Relaxed structures from a DFT study of interstitial N inside the layer in free-standing monolayer 2H-WS2

They can include metastable forms and reference structures, such as a clean host or a free molecule. Learned potentials proposed many of the starting structures, and made any amorphous part.

A slab (NS72W36, charge -1), relaxed in rev-vdW-DF2:
109
Lattice="19.0394 0 0 -9.5197 16.4886 0 0 0 19" pbc="T T F"
S 7.933 14.849 7.544
S 3.17 1.861 8.244
S 12.696 1.861 8.244
S 0.025 1.973 8.216
S 15.84 1.974 8.216
S 6.294 12.669 8.197
S 9.572 12.669 8.197
S -6.34 12.804 8.215
S -3.172 12.822 8.235
S -0.001 12.822 8.235
S 3.166 12.804 8.215
S -7.986 15.593 8.18
S -4.767 15.579 8.214
S -1.587 15.579 8.232
S 1.594 15.579 8.214
S 4.813 15.593 8.18
S 6.344 1.845 8.253
S 9.522 1.846 8.253
S 1.592 4.629 8.28
S 4.758 4.592 8.286
S 7.933 4.584 8.288
S 11.108 4.592 8.286
S 14.274 4.629 8.28
S -1.587 4.651 8.273
S 3.171 7.328 8.295
S 6.345 7.31 8.303
S 9.521 7.31 8.304
S 12.695 7.328 8.295
S -3.174 7.353 8.287
S 0.001 7.353 8.287
S 4.745 10.025 8.273
S 7.933 10.01 8.284
S 11.121 10.025 8.273
S -4.758 10.071 8.265
S -1.587 10.081 8.265
S 1.585 10.071 8.265
N 7.934 16.285 8.395
W 15.923 0.087 9.717
W 18.983 0.087 9.717
W 7.933 13.582 9.68
W 4.785 13.732 9.746
W 11.082 13.732 9.746
W 3.153 0 9.779
W 6.338 -0.001 9.805
W 9.528 -0.001 9.805
W 12.714 0 9.779
W 4.756 2.746 9.837
W 7.933 2.739 9.84
W 11.11 2.746 9.837
W -1.587 2.811 9.819
W 1.597 2.792 9.833
W 14.268 2.792 9.833
W 6.328 10.934 9.846
W 9.538 10.934 9.846
W -6.346 10.991 9.829
W -3.174 11.006 9.831
W 0.001 11.006 9.831
W 3.173 10.991 9.829
W -4.769 13.748 9.793
W -1.587 13.747 9.806
W 1.596 13.748 9.793
W -3.175 5.53 9.865
W 0.002 5.53 9.865
W 3.172 5.505 9.871
W 6.344 5.483 9.872
W 9.522 5.483 9.873
W 12.694 5.505 9.871
W 4.753 8.227 9.875
W 7.933 8.215 9.881
W 11.114 8.227 9.875
W -4.759 8.259 9.864
W -1.587 8.268 9.86
W 1.586 8.259 9.864
S 7.933 15.49 11.215
S 6.348 12.819 11.347
S 9.518 12.818 11.347
S -7.997 15.589 11.31
S 4.824 15.589 11.31
S -0.007 1.835 11.368
S 3.162 1.807 11.389
S 6.341 1.81 11.402
S 9.525 1.81 11.402
S 12.704 1.807 11.389
S 15.873 1.835 11.368
S -1.587 4.607 11.435
S 1.582 4.591 11.44
S 4.754 4.558 11.438
S 7.933 4.552 11.438
S 11.112 4.558 11.438
S 14.284 4.591 11.44
S -3.17 7.357 11.443
S -0.003 7.357 11.443
S -4.759 10.107 11.419
S -1.586 10.112 11.418
S 1.586 10.108 11.419
S 4.738 10.073 11.432
S 7.933 10.061 11.441
S 11.128 10.073 11.432
S -6.375 12.857 11.361
S -3.184 12.852 11.384
S 0.011 12.852 11.384
S 3.202 12.857 11.361
S -4.789 15.576 11.365
S -1.587 15.576 11.378
S 1.616 15.576 11.365
S 3.162 7.332 11.45
S 6.34 7.308 11.455
S 9.526 7.308 11.456
S 12.704 7.332 11.45
